Relaxed crystal structures

Tm3Al4 (Immm), relaxed in r2SCAN:
{"group": "Immm", "cell": {"a": 3.523, "b": 4.451, "c": 19.428}, "sites": [["Tm", "2a", 0, 0, 0], ["Tm", "4j", 0.5, 0, 0.3037], ["Al", "4i", 0, 0, 0.4334], ["Al", "4j", 0.5, 0, 0.1396]]}

Tm3Al4 (Cmcm), relaxed in r2SCAN:
{"group": "Cmcm", "cell": {"a": 4.151, "b": 10.875, "c": 13.925}, "sites": [["Tm", "8f", 0, 0.2926, 0.101], ["Tm", "4c", 0, -0.0031, 0.25], ["Al", "8f", 0, 0.5788, 0.098], ["Al", "4c", 0, 0.7181, 0.25], ["Al", "4a", 0, 0, 0]]}

La3Ga8 (Immm), relaxed in r2SCAN:
{"group": "Immm", "cell": {"a": 4.309, "b": 4.474, "c": 25.236}, "sites": [["La", "2a", 0, 0, 0], ["La", "4j", 0.5, 0, 0.147], ["Ga", "4i", 0, 0, 0.2486], ["Ga", "4i", 0, 0, 0.4511], ["Ga", "4j", 0.5, 0, 0.3059], ["Ga", "4j", 0.5, 0, 0.4039]]}

ErTl2 (Cmmm), relaxed in r2SCAN:
{"group": "Cmmm", "cell": {"a": 4.656, "b": 14.477, "c": 4.629}, "sites": [["Er", "4i", 0, 0.3458, 0], ["Tl", "2a", 0, 0, 0], ["Tl", "2c", 0.5, 0, 0.5], ["Tl", "4j", 0, 0.1775, 0.5]]}

YIr3Ga2 (P6/mmm), relaxed in r2SCAN:
{"group": "P6/mmm", "cell": {"a": 5.535, "c": 3.852}, "sites": [["Y", "1a", 0, 0, 0], ["Ir", "3g", 0.5, 0, 0.5], ["Ga", "2c", "1/3", "2/3", 0]]}

Dy2Ho2Ir3 (R-3m), relaxed in r2SCAN:
{"group": "R-3m", "cell": {"a": 4.76, "c": 23.5}, "sites": [["Dy", "6c", 0, 0, 0.1254], ["Ho", "6c", 0, 0, 0.3758], ["Ir", "3a", 0, 0, 0], ["Ir", "6c", 0, 0, 0.2504]]}

Dy2Ho2Ir3 (I213), relaxed in r2SCAN:
{"group": "I2_13", "cell": {"a": 8.492}, "sites": [["Dy", "8a", 0.0657, 0.0657, 0.0657], ["Ho", "8a", 0.3146, 0.3146, 0.3146], ["Ir", "12b", 0.3787, 0, 0.25]]}

Dy2Ho2Ir3 (I213), no spin, relaxed in r2SCAN:
{"group": "I2_13", "cell": {"a": 8.493}, "sites": [["Dy", "8a", 0.0657, 0.0657, 0.0657], ["Ho", "8a", 0.3143, 0.3143, 0.3143], ["Ir", "12b", 0.3797, 0, 0.25]]}

Tm (P63/mmc), relaxed in r2SCAN:
{"group": "P6_3/mmc", "cell": {"a": 3.529, "c": 5.669}, "sites": [["Tm", "2c", "1/3", "2/3", 0.25]]}
